Relaxed structures: P42/mnm TiO2(100) on Pnma Mg2SiO4(100)

2 cells of TiO2(100) on 1 of Mg2SiO4(100), with [010] along [001]; the film is strained by +3.3% and +0.4% in the plane and −2.3% along its normal. The learned potential PET-MAD placed the film on the substrate, for up to three pairs of terminations. DFT then relaxed up to 6 Å on each side of the interface, with the rest of the substrate held and the rest of the film rigid, and the same atoms of each slab alone.

The interface (16 Mg, 64 O, 8 Si and 16 Ti atoms), relaxed in r2SCAN+rVV10:
104
Lattice="4.7394 0 0 0 5.9408 0 0 0 51.2" pbc="T T F"
Mg 2.177 4.458 6.883
O 1.323 0.153 7.097
O 1.326 2.82 7.099
Si 1.975 1.486 7.771
O 3.564 1.486 7.93
O 3.467 4.456 8.275
Mg 4.703 0.046 8.76
Mg 4.704 2.926 8.759
O 1.268 1.485 9.291
O 1.115 4.456 9.675
Si 2.723 4.456 9.78
O 3.43 3.16 10.464
O 3.431 5.751 10.467
Mg 2.389 1.485 11.01
Mg 0.049 4.456 11.58
O 1.063 0.187 12.186
O 1.063 2.784 12.186
Si 0.347 1.485 12.889
O 3.471 1.485 12.914
O 3.686 4.456 13.291
Mg 2.37 0 13.84
Mg 2.37 2.97 13.84
O 1.053 1.485 14.389
O 1.268 4.456 14.766
Si 4.392 4.456 14.791
O 3.677 3.157 15.494
O 3.677 5.754 15.494
Mg 4.699 1.485 16.102
Mg 2.329 4.456 16.636
O 1.307 0.187 17.244
O 1.307 2.784 17.244
Si 2.022 1.485 17.947
O 3.638 1.485 17.972
O 3.423 4.456 18.349
Mg 0 0 18.898
Mg 0 2.97 18.898
O 1.316 1.485 19.447
O 1.101 4.456 19.824
Si 2.717 4.456 19.849
O 3.432 3.157 20.552
O 3.432 5.754 20.552
Mg 2.407 1.485 21.14
Mg 0.032 4.456 21.738
O 1.056 0.194 22.249
O 1.056 2.779 22.248
Si 0.353 1.486 22.955
O 3.479 1.486 23.044
O 3.681 4.456 23.578
Mg 2.359 2.992 23.939
Mg 2.36 5.922 23.94
O 1.084 1.486 24.432
O 1.266 4.457 24.674
Si 4.462 4.457 25.052
O 3.904 3.123 25.847
O 3.903 5.791 25.846
Mg 0.231 1.486 26.201
O 2.021 1.487 26.955
O 1.907 4.457 27.076
Ti 2.822 3.031 27.704
Ti 2.823 5.883 27.706
O 4.144 1.487 28.271
O 3.983 4.458 28.489
O 1.558 0.01 29.146
O 1.557 2.964 29.146
Ti 0.544 1.489 29.878
Ti 0.507 4.459 29.955
O 4.35 0.015 30.784
O 4.35 2.96 30.784
O 2.001 1.487 31.302
O 1.993 4.458 31.305
Ti 2.885 2.968 32.18
Ti 2.885 5.939 32.18
O 3.769 1.487 33.095
O 3.769 4.457 33.095
O 1.397 0.006 33.505
O 1.397 2.976 33.505
Ti 0.515 1.485 34.42
Ti 0.515 4.455 34.42
O 4.372 2.967 35.337
O 4.372 5.938 35.337
O 2.005 1.48 35.743
O 2.005 4.45 35.743
Ti 2.885 2.968 36.661
Ti 2.885 5.939 36.661
O 3.769 1.487 37.575
O 3.769 4.457 37.575
O 1.397 0.006 37.986
O 1.397 2.976 37.986
Ti 0.515 1.485 38.901
Ti 0.515 4.455 38.901
O 4.434 0.004 39.827
O 4.434 2.974 39.827
O 2.058 1.489 40.241
O 2.058 4.46 40.241
Ti 2.843 0.004 41.159
Ti 2.843 2.974 41.159
O 3.863 1.488 42.068
O 3.863 4.458 42.068
O 1.618 0.006 42.544
O 1.618 2.976 42.544
Ti 0.418 1.482 43.356
Ti 0.418 4.452 43.356
O 4.704 0.001 44.343
O 4.704 2.971 44.343

The strained slab of P42/mnm TiO2(100) alone (32 O and 16 Ti atoms), relaxed in r2SCAN+rVV10:
48
Lattice="4.7394 0 0 0 5.9408 0 0 0 30.72" pbc="T T F"
O 2.293 1.488 6.558
O 2.293 4.458 6.558
Ti 2.742 0.002 7.545
Ti 2.742 2.972 7.545
O 3.924 1.489 8.37
O 3.924 4.459 8.37
O 1.443 0.003 8.835
O 1.443 2.974 8.835
Ti 0.43 1.488 9.741
Ti 0.43 4.458 9.741
O 4.379 0.003 10.662
O 4.379 2.974 10.662
O 2.012 1.489 11.072
O 2.012 4.459 11.072
Ti 2.839 -0.001 11.997
Ti 2.839 2.97 11.997
O 3.723 1.488 12.912
O 3.723 4.459 12.912
O 1.351 0.007 13.322
O 1.351 2.978 13.322
Ti 0.469 1.486 14.237
Ti 0.469 4.457 14.237
O 4.326 2.969 15.154
O 4.326 5.939 15.154
O 1.959 1.481 15.56
O 1.959 4.451 15.56
Ti 2.839 -0.001 16.478
Ti 2.839 2.97 16.478
O 3.723 1.488 17.392
O 3.723 4.459 17.392
O 1.351 0.007 17.803
O 1.351 2.978 17.803
Ti 0.469 1.486 18.718
Ti 0.469 4.457 18.718
O 4.387 0.005 19.644
O 4.387 2.976 19.644
O 2.011 1.491 20.058
O 2.011 4.461 20.058
Ti 2.797 0.005 20.976
Ti 2.797 2.976 20.976
O 3.816 1.489 21.885
O 3.816 4.46 21.885
O 1.571 0.007 22.361
O 1.571 2.978 22.361
Ti 0.372 1.484 23.173
Ti 0.372 4.454 23.173
O 4.657 0.003 24.16
O 4.657 2.973 24.16
